Relaxed structures from a DFT study of these cases:
- 1,3-diisopropylimidazol-2-ylidene adsorbed on bare Mo(110)
- the reaction IiPr → C9H15N2* + H* (by C-H scission; IiPr = 1,3-diisopropylimidazol-2-ylidene) on bare Mo(110)

They can include metastable forms and reference structures, such as a clean host or a free molecule. Learned potentials proposed many of the starting structures, and made any amorphous part.

A slab (C9H16Mo64N2), relaxed in r2SCAN+rVV10 with the first 32 atoms held:
91
Lattice="10.8912 0 0 -3.6304 10.2683 0 0 0 30" pbc="T T F"
Mo 0.908 1.284 6
Mo 3.63 1.284 6
Mo 6.353 1.284 6
Mo 9.076 1.284 6
Mo 0 3.851 6
Mo 2.723 3.851 6
Mo 5.446 3.851 6
Mo 8.168 3.851 6
Mo -0.908 6.418 6
Mo 1.815 6.418 6
Mo 4.538 6.418 6
Mo 7.261 6.418 6
Mo -1.815 8.985 6
Mo 0.908 8.985 6
Mo 3.63 8.985 6
Mo 6.353 8.985 6
Mo 0 0 8.223
Mo 2.723 0 8.223
Mo 5.446 0 8.223
Mo 8.168 0 8.223
Mo -0.908 2.567 8.223
Mo 1.815 2.567 8.223
Mo 4.538 2.567 8.223
Mo 7.261 2.567 8.223
Mo -1.815 5.134 8.223
Mo 0.908 5.134 8.223
Mo 3.63 5.134 8.223
Mo 6.353 5.134 8.223
Mo -2.723 7.701 8.223
Mo 0 7.701 8.223
Mo 2.723 7.701 8.223
Mo 5.446 7.701 8.223
Mo 0.909 1.283 10.437
Mo 6.361 1.292 10.439
Mo 2.727 3.844 10.436
Mo -0.913 6.407 10.439
Mo 3.637 8.992 10.446
Mo 6.362 8.98 10.433
Mo 3.639 1.272 10.464
Mo 9.08 1.278 10.456
Mo 0.007 3.85 10.457
Mo 8.169 3.848 10.466
Mo 5.442 3.856 10.456
Mo 1.809 6.416 10.457
Mo 4.524 6.427 10.46
Mo 7.258 6.421 10.457
Mo -1.802 8.977 10.466
Mo 0.913 8.979 10.457
Mo 0 0 12.588
Mo -0.901 2.564 12.586
Mo 1.822 2.563 12.598
Mo 4.527 2.594 12.568
Mo 7.258 2.571 12.576
Mo 0.928 5.099 12.554
Mo 3.635 5.117 12.593
Mo 6.363 5.127 12.596
Mo 9.075 5.125 12.578
Mo 5.448 7.698 12.583
Mo 8.152 7.704 12.578
Mo 1.846 10.25 12.646
Mo 4.582 10.262 12.554
Mo 2.637 0.057 12.672
Mo 0.017 7.673 12.657
Mo 2.746 7.689 12.735
C 0.165 9.501 14.259
C 1.583 7.732 14.745
N 0.17 8.103 14.733
N 1.435 10.073 14.711
C 2.358 8.963 14.75
H 7.041 1.528 15.111
H -2.625 7.75 15.1
H 4.488 1.687 15.284
H -1.251 5.734 15.263
H 3.258 9.082 15.336
H 1.854 6.896 15.375
C 5.07 0.879 15.75
H -2.055 9.323 15.69
C -0.628 7.69 15.934
C -2.033 8.251 15.883
C 6.477 1.362 16.037
H 0.32 5.715 16.074
C -0.667 6.179 16.077
H 6.431 2.31 16.573
H 7.032 0.65 16.653
H 3.329 0.158 16.819
H -2.536 8.04 16.829
H -0.1 8.116 16.796
C 4.365 0.433 17.02
H -1.155 5.924 17.019
H 1.254 9.853 17.475
H 4.368 1.252 17.741

A slab (C9H16Mo64N2), relaxed in r2SCAN+rVV10 with the first 32 atoms held:
91
Lattice="10.8912 0 0 -3.6304 10.2683 0 0 0 30" pbc="T T F"
Mo 0.908 1.284 6
Mo 3.63 1.284 6
Mo 6.353 1.284 6
Mo 9.076 1.284 6
Mo 0 3.851 6
Mo 2.723 3.851 6
Mo 5.446 3.851 6
Mo 8.168 3.851 6
Mo -0.908 6.418 6
Mo 1.815 6.418 6
Mo 4.538 6.418 6
Mo 7.261 6.418 6
Mo -1.815 8.985 6
Mo 0.908 8.985 6
Mo 3.63 8.985 6
Mo 6.353 8.985 6
Mo 0 0 8.223
Mo 2.723 0 8.223
Mo 5.446 0 8.223
Mo 8.168 0 8.223
Mo -0.908 2.567 8.223
Mo 1.815 2.567 8.223
Mo 4.538 2.567 8.223
Mo 7.261 2.567 8.223
Mo -1.815 5.134 8.223
Mo 0.908 5.134 8.223
Mo 3.63 5.134 8.223
Mo 6.353 5.134 8.223
Mo -2.723 7.701 8.223
Mo 0 7.701 8.223
Mo 2.723 7.701 8.223
Mo 5.446 7.701 8.223
Mo 0.902 1.272 10.439
Mo 8.178 3.846 10.435
Mo 5.452 3.859 10.446
Mo -0.906 6.418 10.438
Mo 4.546 6.426 10.439
Mo 0.912 8.979 10.437
Mo 3.625 1.28 10.457
Mo 6.34 1.293 10.46
Mo 9.073 1.286 10.457
Mo 0.012 3.841 10.467
Mo 2.729 3.845 10.456
Mo 1.823 6.407 10.465
Mo 7.265 6.414 10.457
Mo -1.809 8.983 10.457
Mo 3.628 8.99 10.457
Mo 6.353 8.983 10.466
Mo 7.264 2.563 12.584
Mo 9.968 2.569 12.58
Mo -1.814 5.134 12.589
Mo 3.661 5.116 12.645
Mo 6.397 5.126 12.555
Mo -2.716 7.696 12.587
Mo 0.005 7.697 12.6
Mo 2.711 7.727 12.569
Mo 5.443 7.704 12.578
Mo -0.889 10.233 12.556
Mo 1.819 10.252 12.594
Mo 4.545 10.259 12.597
Mo 7.258 10.259 12.576
Mo 1.833 2.539 12.654
Mo 4.563 2.555 12.735
Mo 0.821 5.188 12.672
C 1.984 4.363 14.257
C 3.416 2.608 14.747
N 2 2.965 14.732
N 3.249 4.946 14.709
C 4.18 3.845 14.753
H -0.788 2.537 15.086
H 5.221 6.67 15.116
H 0.67 0.568 15.26
H 5.082 3.973 15.335
H 2.666 6.831 15.264
H 3.694 1.773 15.376
H -0.263 4.139 15.647
C 3.244 6.026 15.742
C 1.203 2.549 15.933
C -0.215 3.073 15.862
C 4.648 6.513 16.038
H 2.199 0.602 16.145
C 1.201 1.039 16.094
H 4.597 7.466 16.564
H 5.197 5.806 16.666
H -0.721 2.869 16.808
H 1.713 2.999 16.794
H 1.495 5.307 16.794
H 0.675 0.782 17.015
C 2.525 5.589 17.007
H 3.043 4.749 17.478
H 2.513 6.416 17.719

A slab (C9H16Mo64N2), relaxed in r2SCAN+rVV10 with the first 32 atoms held:
91
Lattice="10.8912 0 0 -3.6304 10.2683 0 0 0 30" pbc="T T F"
Mo 0.908 1.284 6
Mo 3.63 1.284 6
Mo 6.353 1.284 6
Mo 9.076 1.284 6
Mo 0 3.851 6
Mo 2.723 3.851 6
Mo 5.446 3.851 6
Mo 8.168 3.851 6
Mo -0.908 6.418 6
Mo 1.815 6.418 6
Mo 4.538 6.418 6
Mo 7.261 6.418 6
Mo -1.815 8.985 6
Mo 0.908 8.985 6
Mo 3.63 8.985 6
Mo 6.353 8.985 6
Mo 0 0 8.223
Mo 2.723 0 8.223
Mo 5.446 0 8.223
Mo 8.168 0 8.223
Mo -0.908 2.567 8.223
Mo 1.815 2.567 8.223
Mo 4.538 2.567 8.223
Mo 7.261 2.567 8.223
Mo -1.815 5.134 8.223
Mo 0.908 5.134 8.223
Mo 3.63 5.134 8.223
Mo 6.353 5.134 8.223
Mo -2.723 7.701 8.223
Mo 0 7.701 8.223
Mo 2.723 7.701 8.223
Mo 5.446 7.701 8.223
Mo 6.345 1.293 10.436
Mo 2.716 3.842 10.441
Mo 8.17 3.851 10.438
Mo -0.916 6.42 10.438
Mo 3.636 8.992 10.445
Mo 6.357 8.993 10.44
Mo 0.904 1.283 10.466
Mo 3.633 1.28 10.457
Mo 9.069 1.284 10.454
Mo -0.003 3.857 10.457
Mo 5.433 3.858 10.466
Mo 1.813 6.413 10.453
Mo 4.534 6.422 10.453
Mo 7.25 6.42 10.466
Mo -1.81 8.986 10.458
Mo 0.921 8.975 10.459
Mo 0.005 0 12.575
Mo 2.707 0.007 12.595
Mo 8.147 0.036 12.554
Mo 1.798 2.562 12.571
Mo 4.548 2.554 12.593
Mo 7.266 2.57 12.586
Mo 9.98 2.573 12.592
Mo 0.867 5.136 12.559
Mo 9.073 5.139 12.603
Mo 3.605 5.161 12.645
Mo -2.7 7.697 12.573
Mo -0.013 7.698 12.589
Mo 5.411 7.714 12.64
Mo 1.814 10.267 12.58
Mo 6.436 5.065 12.675
Mo 2.706 7.722 12.732
C 5.28 5.856 14.293
N 3.95 5.404 14.729
C 3.126 6.6 14.741
N 5.377 7.254 14.718
H 4.129 2.511 14.779
C 4.019 7.746 14.766
H 7.381 7.546 15.085
H 6.143 9.778 15.106
H 2.229 6.554 15.345
H 3.822 8.631 15.354
H 5.546 3.382 15.484
C 4.491 3.142 15.616
H 2.596 4.129 15.57
C 6.455 7.699 15.661
C 3.644 4.383 15.781
C 6.316 9.168 16.002
H 4.379 2.501 16.493
H 7.241 9.517 16.462
H 6.647 5.789 16.646
H 5.499 9.344 16.706
C 6.535 6.841 16.908
C 3.746 4.925 17.202
H 3.327 5.929 17.29
H 4.776 4.943 17.55
H 5.652 6.973 17.534
H 7.409 7.145 17.487
H 3.18 4.268 17.865

A slab (C9H16Mo64N2), relaxed in r2SCAN+rVV10 with the first 32 atoms held:
91
Lattice="10.8912 0 0 -3.6304 10.2683 0 0 0 30" pbc="T T F"
Mo 0.908 1.284 6
Mo 3.63 1.284 6
Mo 6.353 1.284 6
Mo 9.076 1.284 6
Mo 0 3.851 6
Mo 2.723 3.851 6
Mo 5.446 3.851 6
Mo 8.168 3.851 6
Mo -0.908 6.418 6
Mo 1.815 6.418 6
Mo 4.538 6.418 6
Mo 7.261 6.418 6
Mo -1.815 8.985 6
Mo 0.908 8.985 6
Mo 3.63 8.985 6
Mo 6.353 8.985 6
Mo 0 0 8.223
Mo 2.723 0 8.223
Mo 5.446 0 8.223
Mo 8.168 0 8.223
Mo -0.908 2.567 8.223
Mo 1.815 2.567 8.223
Mo 4.538 2.567 8.223
Mo 7.261 2.567 8.223
Mo -1.815 5.134 8.223
Mo 0.908 5.134 8.223
Mo 3.63 5.134 8.223
Mo 6.353 5.134 8.223
Mo -2.723 7.701 8.223
Mo 0 7.701 8.223
Mo 2.723 7.701 8.223
Mo 5.446 7.701 8.223
Mo 0.915 1.287 10.444
Mo 3.649 1.292 10.434
Mo 6.359 1.302 10.426
Mo 9.079 1.281 10.439
Mo 5.444 3.868 10.447
Mo -0.899 6.395 10.44
Mo -1.813 8.949 10.442
Mo 6.35 8.984 10.443
Mo 0.007 3.849 10.461
Mo 2.727 3.849 10.466
Mo 8.172 3.85 10.465
Mo 1.804 6.423 10.479
Mo 4.538 6.414 10.452
Mo 7.262 6.41 10.464
Mo 0.891 8.988 10.481
Mo 3.618 8.991 10.456
Mo 10.833 0.011 12.568
Mo -0.883 2.57 12.583
Mo 1.826 2.562 12.627
Mo 7.295 2.581 12.553
Mo 0.917 5.131 12.605
Mo 3.647 5.1 12.601
Mo 6.334 5.11 12.593
Mo -1.782 5.162 12.601
Mo 2.774 7.659 12.592
Mo 5.452 7.687 12.586
Mo 8.17 7.663 12.558
Mo -1.008 10.244 12.599
Mo 4.55 10.267 12.581
Mo 5.524 0.014 12.664
Mo 4.53 2.5 12.666
Mo 0.039 7.745 12.747
C 0.244 9.338 14.277
C 3.157 1.291 14.579
C 4.656 1.28 14.629
N 1.432 10.123 14.71
N -0.896 10.163 14.684
H 10.831 0.142 14.901
H 3.027 7.873 15.149
H 2.618 1.978 15.23
H 4.219 10.012 15.184
H 5.15 1.896 15.377
H -2.04 8.643 15.427
C -1.81 9.667 15.747
C 0.537 0.196 15.825
H 7.121 1.229 15.824
H 1.446 7.675 15.929
C 2.21 9.719 15.922
C 7.188 0.15 15.962
H 0.705 1.252 16.047
C 2.389 8.216 15.979
H 7.166 10.044 16.609
H 1.615 10.051 16.783
H 2.911 7.95 16.901
H 4.034 10.225 16.927
H -0.236 8.963 17.053
C -1.099 9.627 17.092
H 2.86 0.357 17.392
H -1.78 9.252 17.857

A slab (C9H16Mo64N2), relaxed in r2SCAN+rVV10 with the first 32 atoms held:
91
Lattice="10.8912 0 0 -3.6304 10.2683 0 0 0 30" pbc="T T F"
Mo 0.908 1.284 6
Mo 3.63 1.284 6
Mo 6.353 1.284 6
Mo 9.076 1.284 6
Mo 0 3.851 6
Mo 2.723 3.851 6
Mo 5.446 3.851 6
Mo 8.168 3.851 6
Mo -0.908 6.418 6
Mo 1.815 6.418 6
Mo 4.538 6.418 6
Mo 7.261 6.418 6
Mo -1.815 8.985 6
Mo 0.908 8.985 6
Mo 3.63 8.985 6
Mo 6.353 8.985 6
Mo 0 0 8.223
Mo 2.723 0 8.223
Mo 5.446 0 8.223
Mo 8.168 0 8.223
Mo -0.908 2.567 8.223
Mo 1.815 2.567 8.223
Mo 4.538 2.567 8.223
Mo 7.261 2.567 8.223
Mo -1.815 5.134 8.223
Mo 0.908 5.134 8.223
Mo 3.63 5.134 8.223
Mo 6.353 5.134 8.223
Mo -2.723 7.701 8.223
Mo 0 7.701 8.223
Mo 2.723 7.701 8.223
Mo 5.446 7.701 8.223
Mo 6.356 1.303 10.435
Mo 5.462 3.862 10.428
Mo 8.185 3.855 10.446
Mo 1.815 6.414 10.444
Mo 4.535 6.419 10.438
Mo -1.838 8.985 10.44
Mo 0.874 8.976 10.441
Mo 3.633 8.991 10.442
Mo 0.917 1.274 10.479
Mo 3.638 1.27 10.48
Mo 9.072 1.287 10.467
Mo -0.004 3.849 10.452
Mo 2.732 3.842 10.457
Mo -0.915 6.416 10.464
Mo 7.259 6.421 10.465
Mo 6.349 8.991 10.461
Mo -0.003 0.009 12.604
Mo 8.164 0.015 12.626
Mo 1.756 2.601 12.593
Mo 9.948 2.575 12.6
Mo 0.893 5.137 12.587
Mo 3.624 5.147 12.582
Mo 9.058 5.108 12.595
Mo 6.357 5.173 12.553
Mo -2.705 7.743 12.601
Mo -0.035 7.69 12.562
Mo 2.752 7.652 12.563
Mo 5.441 7.729 12.583
Mo 1.826 10.167 12.59
Mo 2.757 0.051 12.748
Mo 7.196 2.53 12.675
Mo 4.522 2.645 12.661
C 4.196 0.786 14.273
C 6.531 0.87 14.588
C 6.007 2.272 14.635
N 4.528 2.169 14.709
N 1.731 10.264 14.678
H 3.102 7.896 14.911
H 1.869 2.926 15.131
H 3.49 4.755 15.176
H 7.349 0.595 15.25
H 6.416 2.95 15.38
H 0.723 8.633 15.384
C 1.572 9.232 15.738
H 5.124 4.566 15.841
H 2.204 1.361 15.898
C 3.876 2.763 15.918
C 2.79 8.345 15.867
C 2.399 2.43 15.96
C 4.082 4.267 15.963
H 3.657 8.882 16.26
H 2.562 7.519 16.542
H 4.379 2.31 16.782
H 1.967 2.824 16.882
H 3.726 4.649 16.922
H 3.906 0.152 17
C 1.215 9.873 17.071
H 5.635 0.286 17.399
H 1.101 9.099 17.832

A slab (C9H16Mo64N2), relaxed in r2SCAN+rVV10 with the first 32 atoms held:
91
Lattice="10.8912 0 0 -3.6304 10.2683 0 0 0 30" pbc="T T F"
Mo 0.908 1.284 6
Mo 3.63 1.284 6
Mo 6.353 1.284 6
Mo 9.076 1.284 6
Mo 0 3.851 6
Mo 2.723 3.851 6
Mo 5.446 3.851 6
Mo 8.168 3.851 6
Mo -0.908 6.418 6
Mo 1.815 6.418 6
Mo 4.538 6.418 6
Mo 7.261 6.418 6
Mo -1.815 8.985 6
Mo 0.908 8.985 6
Mo 3.63 8.985 6
Mo 6.353 8.985 6
Mo 0 0 8.223
Mo 2.723 0 8.223
Mo 5.446 0 8.223
Mo 8.168 0 8.223
Mo -0.908 2.567 8.223
Mo 1.815 2.567 8.223
Mo 4.538 2.567 8.223
Mo 7.261 2.567 8.223
Mo -1.815 5.134 8.223
Mo 0.908 5.134 8.223
Mo 3.63 5.134 8.223
Mo 6.353 5.134 8.223
Mo -2.723 7.701 8.223
Mo 0 7.701 8.223
Mo 2.723 7.701 8.223
Mo 5.446 7.701 8.223
Mo 6.345 1.298 10.434
Mo 8.168 3.851 10.441
Mo -0.918 6.418 10.432
Mo 1.804 6.413 10.434
Mo 4.539 6.43 10.447
Mo 0.925 8.978 10.444
Mo 3.637 8.99 10.448
Mo 6.361 9.001 10.444
Mo 0.89 1.283 10.466
Mo 3.63 1.288 10.46
Mo 9.069 1.282 10.451
Mo -0.001 3.842 10.463
Mo 2.723 3.833 10.454
Mo 5.441 3.855 10.464
Mo 7.252 6.418 10.463
Mo -1.811 8.982 10.459
Mo 5.425 0.004 12.571
Mo 8.146 0.022 12.554
Mo 10.876 0.034 12.597
Mo -0.894 2.573 12.593
Mo 7.245 2.569 12.588
Mo 0.853 5.147 12.565
Mo -1.815 5.15 12.607
Mo 3.615 5.2 12.586
Mo -2.703 7.681 12.593
Mo 0.028 7.671 12.579
Mo 5.417 7.714 12.627
Mo -0.918 10.204 12.583
Mo 4.504 2.51 12.653
Mo 1.834 2.629 12.654
Mo 6.431 5.046 12.683
Mo 2.696 7.711 12.733
H -2.379 9.372 13.716
C 5.218 5.797 14.264
C 3.349 2.795 14.576
H 2.279 2.476 14.732
N 3.914 5.29 14.676
N 5.257 7.198 14.707
C 3.054 6.436 14.766
C 3.872 7.621 14.788
H 3.886 1.935 15.007
H 6.011 9.707 15.114
H 2.136 6.329 15.325
H 7.222 7.454 15.253
H 3.642 8.478 15.404
C 3.588 4.028 15.456
C 6.253 7.638 15.738
H 2.647 4.301 15.944
H 5.61 3.579 16.046
C 6.112 9.118 16.034
C 4.64 3.756 16.515
H 7.007 9.467 16.55
H 5.252 9.323 16.676
H 6.439 5.771 16.803
C 6.176 6.807 17.004
H 4.355 2.861 17.069
H 4.726 4.581 17.218
H 5.174 6.85 17.44
H 6.879 7.205 17.738
